Relaxed surfaces of Y2Ti3O7S2 (Cmc21)

Miller indices refer to the conventional cell with roughly a = 29.0 Å, b = 5.3 Å, c = 5.3 Å. A slab's termination, or an adsorbate's site, needn't be the most stable one. Unless it was free, the lattice is the bulk crystal's, which may come from another functional.

A (100) slab (14 O, 4 S, 6 Ti and 4 Y atoms), relaxed in r2SCAN:
28
Lattice="5.3339 0 0 0 5.3532 0 0 0 27.7624" pbc="T T F"
S 2.663 1.317 7.615
S 5.33 4.036 7.615
Y 5.329 1.33 8.58
Y 2.662 4.024 8.58
O 1.331 2.676 10.022
O 3.998 2.677 10.022
O 3.996 0.001 10.142
O 1.329 5.353 10.142
Ti 2.66 1.368 10.537
Ti 5.327 3.985 10.537
O 2.683 1.627 12.32
O 0.016 3.726 12.32
O 5.064 0.685 13.881
Ti 3.253 0.902 13.881
Ti 0.586 4.451 13.881
O 2.397 4.668 13.881
O 2.683 1.627 15.442
O 0.016 3.726 15.442
Ti 2.66 1.368 17.225
Ti 5.327 3.985 17.225
O 3.996 0.001 17.621
O 1.329 5.353 17.621
O 1.331 2.676 17.741
O 3.998 2.677 17.741
Y 5.329 1.33 19.183
Y 2.662 4.024 19.183
S 2.663 1.317 20.147
S 5.33 4.036 20.147
